Relaxed structures: P21/c Ca3WO6(10-1) on Fm-3m SrF2(110)

1 cell of Ca3WO6(10-1) on 2 of SrF2(110), with [010] along [001]; the film is strained by +2.5% and −0.7% in the plane and −0.5% along its normal. The learned potential PET-MAD placed the film on the substrate, for up to three pairs of terminations. DFT then relaxed up to 6 Å on each side of the interface, with the rest of the substrate held and the rest of the film rigid, and the same atoms of each slab alone.

The interface (21 Ca, 36 F, 42 O, 18 Sr and 7 W atoms), relaxed in r2SCAN+rVV10:
124
Lattice="0 5.7739 0 -8.1655 0 0 0 0 50.4" pbc="T T F"
F -6.123 1.354 6.841
F -2.04 1.354 6.841
F -6.123 4.419 6.833
F -2.04 4.419 6.833
Sr -4.083 0 6.969
Sr 0 0 6.969
Sr -6.125 2.887 8.792
Sr -2.042 2.887 8.792
F -8.165 1.447 8.88
F -4.082 1.447 8.88
F -4.082 4.326 8.879
F 0.001 4.326 8.879
Sr -4.083 0 10.917
Sr -0.001 0 10.917
F -6.124 1.446 10.883
F -2.041 1.446 10.883
F -6.123 4.326 10.881
F -2.041 4.326 10.881
F -4.083 1.444 12.938
F 0 1.444 12.938
Sr -6.124 2.887 12.938
Sr -2.041 2.887 12.938
F -4.083 4.33 12.938
F 0 4.33 12.938
Sr -4.083 0 14.98
Sr 0 0 14.98
F -6.124 1.444 14.98
F -2.041 1.444 14.98
F -6.124 4.33 14.98
F -2.041 4.33 14.98
F -4.083 1.444 17.021
F 0 1.444 17.021
Sr -6.124 2.887 17.021
Sr -2.041 2.887 17.021
F -4.083 4.33 17.021
F 0 4.33 17.021
Sr -8.146 0.009 19.025
F -6.093 4.317 19.016
F -2.084 4.314 19.044
Sr -4.091 0.004 19.104
F -2.042 1.432 19.119
F -6.112 1.494 19.06
F -0.169 4.324 20.933
F -8.129 1.549 21.025
Sr -6.144 2.998 21.046
F -4.106 1.571 21.12
Sr -1.988 2.821 21.194
F -3.851 4.298 21.241
F -6.127 5.438 21.582
Sr -8.061 0.042 22.856
Sr -4.326 0.068 23.004
F -2.15 1.102 23.265
F -0.56 3.567 23.478
O -5.992 1.658 24.006
F -3.031 4.435 24.584
O -6.024 4.83 24.635
O -0.026 0.394 25.278
Ca -2.248 0.597 25.591
W -6.335 0.667 25.588
Ca -4.655 3.267 25.594
Ca -0.194 3.743 25.646
O -4.447 0.949 26.05
O -6.765 2.344 26.523
O -1.739 2.435 26.791
O -6.51 5.5 27.26
O -1.628 5.063 27.372
O -4.033 3.805 27.725
Ca -0.139 0.959 28.192
W -2.222 3.496 28.326
Ca -4.354 0.312 28.381
Ca -6.349 3.556 28.419
O -0.406 3.189 28.974
O -2.81 1.904 29.236
O -5.851 1.67 29.523
O -2.597 4.53 29.893
O -5.693 4.813 30.154
O -8.087 0.323 30.442
Ca -4.185 3.187 30.969
W -6.28 0.635 31.069
Ca -2.196 0.633 31.07
Ca -0.205 3.853 31.171
O -4.47 0.944 31.695
O -6.864 2.23 31.987
O -1.795 2.511 32.246
O -6.702 5.398 32.639
O -1.621 5.117 32.901
O -4.024 3.832 33.191
Ca -0.116 0.97 33.716
Ca -6.298 3.523 33.819
W -2.215 3.521 33.816
Ca -4.311 0.299 33.916
O -0.404 3.214 34.441
O -2.806 1.925 34.731
O -5.89 1.647 34.995
O -2.632 4.53 35.386
O -5.728 4.813 35.647
O -8.122 0.323 35.935
Ca -4.22 3.187 36.462
W -6.315 0.635 36.562
Ca -2.231 0.633 36.563
Ca -0.24 3.853 36.664
O -4.505 0.944 37.188
O -6.899 2.23 37.48
O -1.829 2.511 37.739
O -6.739 5.375 38.092
O -1.65 5.119 38.484
O -4.011 3.823 38.765
Ca -6.276 3.491 39.197
Ca -8.153 0.94 39.343
W -2.178 3.495 39.327
Ca -4.434 0.317 39.433
O -0.367 3.211 39.89
O -2.761 1.838 40.194
O -5.97 1.655 40.418
O -5.862 4.789 41.019
O -2.57 4.321 41.067
O 0 0.411 41.567
Ca -4.486 3.104 41.685
Ca -2.212 0.533 41.905
Ca -7.839 3.883 41.983
W -6.234 0.651 42.246
O -4.369 0.869 42.47
O -6.566 2.304 42.923
O -6.672 5.276 43.519

The strained slab of P21/c Ca3WO6(10-1) alone (21 Ca, 42 O and 7 W atoms), relaxed in r2SCAN+rVV10:
70
Lattice="0 5.7739 0 -8.1655 0 0 0 0 33.6" pbc="T T F"
O -5.91 1.747 7.096
O -6.036 4.727 7.7
O -0.06 0.414 8.172
W -6.358 0.609 8.377
Ca -4.758 3.146 8.623
Ca -2.229 0.721 8.699
Ca -8.112 3.937 8.934
O -4.429 0.851 9.055
O -6.721 2.261 9.596
O -1.845 2.693 9.56
O -6.621 5.389 10.208
O -1.669 5.191 10.409
O -4.058 3.821 10.722
Ca -0.002 0.955 11.17
Ca -4.441 0.32 11.278
W -2.251 3.539 11.292
Ca -6.317 3.549 11.421
O -0.417 3.216 11.855
O -2.78 1.917 12.14
O -5.855 1.666 12.521
O -2.597 4.528 12.876
O -5.693 4.81 13.136
O -8.087 0.321 13.425
Ca -4.185 3.185 13.952
W -6.28 0.632 14.052
Ca -2.196 0.631 14.053
Ca -0.205 3.851 14.154
O -4.47 0.941 14.678
O -6.864 2.227 14.97
O -1.794 2.508 15.229
O -6.702 5.395 15.621
O -1.621 5.114 15.883
O -4.023 3.83 16.174
Ca -0.116 0.968 16.699
Ca -6.298 3.521 16.801
W -2.215 3.519 16.799
Ca -4.311 0.297 16.898
O -0.404 3.212 17.424
O -2.806 1.922 17.713
O -5.89 1.645 17.978
O -2.632 4.528 18.368
O -5.728 4.81 18.629
O -8.122 0.321 18.918
Ca -4.22 3.185 19.445
W -6.314 0.632 19.545
Ca -2.23 0.631 19.545
Ca -0.239 3.851 19.647
O -4.505 0.941 20.17
O -6.899 2.227 20.463
O -1.829 2.508 20.721
O -6.739 5.373 21.075
O -1.65 5.116 21.466
O -4.011 3.82 21.748
Ca -6.276 3.489 22.179
Ca -8.153 0.938 22.326
W -2.178 3.492 22.309
Ca -4.434 0.315 22.416
O -0.367 3.208 22.873
O -2.76 1.835 23.177
O -5.97 1.653 23.401
O -5.862 4.787 24.002
O -2.57 4.318 24.05
O 0 0.408 24.55
Ca -4.486 3.102 24.668
Ca -2.212 0.531 24.888
Ca -7.839 3.881 24.966
W -6.234 0.648 25.228
O -4.369 0.867 25.453
O -6.566 2.302 25.906
O -6.672 5.273 26.501

The interface (21 Ca, 36 F, 42 O, 18 Sr and 7 W atoms), relaxed in r2SCAN+rVV10:
124
Lattice="0 5.7739 0 -8.1655 0 0 0 0 50.4" pbc="T T F"
F -6.123 1.354 6.804
F -2.04 1.354 6.804
F -6.123 4.419 6.796
F -2.04 4.419 6.796
Sr -4.083 0 6.932
Sr 0 0 6.932
F -8.165 1.447 8.843
F -4.082 1.447 8.843
Sr -6.125 2.887 8.756
Sr -2.042 2.887 8.756
F -4.082 4.326 8.842
F 0.001 4.326 8.842
F -6.124 1.446 10.846
F -2.041 1.446 10.846
F -6.123 4.326 10.844
F -2.041 4.326 10.844
Sr -4.083 0 10.88
Sr -0.001 0 10.88
F -4.083 1.444 12.901
F 0 1.444 12.901
Sr -6.124 2.887 12.901
Sr -2.041 2.887 12.901
F -4.083 4.33 12.901
F 0 4.33 12.901
Sr -4.083 0 14.943
Sr 0 0 14.943
F -6.124 1.444 14.943
F -2.041 1.444 14.943
F -6.124 4.33 14.943
F -2.041 4.33 14.943
F -4.083 1.444 16.984
F 0 1.444 16.984
Sr -6.124 2.887 16.984
Sr -2.041 2.887 16.984
F -4.083 4.33 16.984
F 0 4.33 16.984
Sr -8.165 0.003 19.008
Sr -4.084 0.007 19.005
F -2.033 1.449 19.023
F -6.131 1.451 19.02
F -6.126 4.339 19.045
F -2.04 4.332 19.037
F -8.159 1.491 20.992
F -4.085 1.477 20.964
Sr -6.129 2.896 21.119
Sr -2.037 2.867 21.101
F -4.066 4.286 21.067
F -0.02 4.346 21.093
F -6.072 1.36 22.942
Sr -8.139 0.093 22.995
F -2.081 1.344 22.953
Sr -4.109 5.746 22.97
F -6.233 4.288 23.432
F -1.926 4.407 23.596
O -4.197 5.539 25.294
O -7.717 0.452 25.379
Ca -6.096 4.588 25.929
Ca -2.145 4.906 25.859
O -1.747 1.64 26.097
Ca -4.055 1.751 26.176
W -8.12 1.826 26.528
O -6.243 2.247 26.692
O -0.225 3.696 26.693
O -3.472 3.673 27.414
O -3.558 0.622 28.09
O -0.109 1.11 28.168
O -5.801 4.99 28.302
Ca -2.156 2.182 28.937
Ca -8.062 4.699 28.93
W -3.984 4.738 28.894
Ca -5.99 1.5 29.107
O -2.131 4.469 29.53
O -4.482 3.105 29.863
O -7.566 2.906 30.182
O -4.361 5.72 30.521
O -7.457 0.229 30.782
O -1.685 1.513 31.07
Ca -5.949 4.377 31.597
W -8.043 1.825 31.698
Ca -3.959 1.824 31.698
Ca -1.969 5.044 31.799
O -6.234 2.134 32.323
O -0.463 3.42 32.616
O -3.558 3.701 32.874
O -0.301 0.814 33.267
O -3.385 0.533 33.529
O -5.787 5.022 33.819
Ca -1.88 2.16 34.344
Ca -8.062 4.713 34.447
W -3.978 4.711 34.444
Ca -6.075 1.489 34.544
O -2.168 4.404 35.069
O -4.57 3.115 35.359
O -7.654 2.838 35.623
O -4.396 5.72 36.014
O -7.492 0.229 36.275
O -1.72 1.513 36.563
Ca -5.984 4.377 37.09
W -8.078 1.825 37.19
Ca -3.994 1.824 37.191
Ca -2.003 5.044 37.292
O -6.269 2.134 37.816
O -0.497 3.42 38.108
O -3.593 3.701 38.367
O -0.373 0.754 38.715
O -3.435 0.553 38.993
O -5.82 4.992 39.335
Ca -1.925 2.115 39.822
Ca -5.793 1.512 39.977
Ca -8.046 4.727 39.96
W -3.971 4.714 39.96
O -2.157 4.391 40.537
O -7.814 2.571 40.805
O -4.499 3.147 40.896
O -4.427 0.07 41.403
O -1.717 1.328 42.173
O -7.722 5.672 42.231
W -7.997 1.793 42.434
Ca -3.854 1.924 42.847
Ca -5.693 4.41 42.767
Ca -1.844 4.744 42.804
O -6.198 1.944 42.895
O -0.326 3.062 43.598
O -3.736 3.987 43.589

The strained slab of P21/c Ca3WO6(10-1) alone (21 Ca, 42 O and 7 W atoms), relaxed in r2SCAN+rVV10:
70
Lattice="0 5.7739 0 -8.1655 0 0 0 0 32" pbc="T T F"
O -7.593 0.636 6.834
O -4.233 5.459 6.877
Ca -4.11 1.731 7.626
O -1.758 1.691 7.572
Ca -6.117 4.69 7.64
Ca -2.281 5.021 7.687
W -8.124 1.868 8.014
O -0.239 3.762 8.195
O -6.242 2.336 8.332
O -3.522 3.582 9.052
O -3.444 0.509 9.562
O -0.141 1.075 9.638
O -5.797 5.046 9.913
Ca -2.152 2.144 10.475
Ca -8.075 4.71 10.501
W -3.987 4.714 10.495
Ca -6.042 1.544 10.638
O -2.136 4.435 11.122
O -4.525 3.105 11.464
O -7.586 2.906 11.738
O -4.363 5.727 12.088
O -7.459 0.235 12.348
O -1.687 1.52 12.637
Ca -5.951 4.384 13.164
W -8.045 1.831 13.264
Ca -3.961 1.83 13.264
Ca -1.971 5.05 13.366
O -6.236 2.14 13.889
O -0.464 3.426 14.182
O -3.56 3.707 14.441
O -0.303 0.82 14.833
O -3.387 0.539 15.095
O -5.789 5.029 15.386
Ca -1.882 2.167 15.911
Ca -8.064 4.72 16.013
W -3.98 4.718 16.011
Ca -6.077 1.496 16.11
O -2.17 4.411 16.636
O -4.572 3.121 16.925
O -7.656 2.844 17.19
O -4.398 5.727 17.58
O -7.494 0.235 17.841
O -1.722 1.52 18.13
Ca -5.986 4.384 18.657
W -8.08 1.831 18.757
Ca -3.996 1.83 18.757
Ca -2.005 5.05 18.858
O -6.271 2.14 19.382
O -0.499 3.426 19.675
O -3.595 3.707 19.933
O -0.375 0.76 20.281
O -3.437 0.559 20.56
O -5.822 4.998 20.901
Ca -1.927 2.121 21.388
Ca -5.795 1.518 21.543
Ca -8.048 4.733 21.527
W -3.973 4.72 21.527
O -2.159 4.397 22.104
O -7.816 2.578 22.371
O -4.501 3.153 22.462
O -4.429 0.076 22.969
O -1.719 1.334 23.739
O -7.724 5.678 23.797
W -7.999 1.799 24
Ca -5.695 4.416 24.334
Ca -3.856 1.931 24.413
Ca -1.846 4.75 24.37
O -6.199 1.95 24.461
O -0.328 3.069 25.164
O -3.738 3.993 25.155
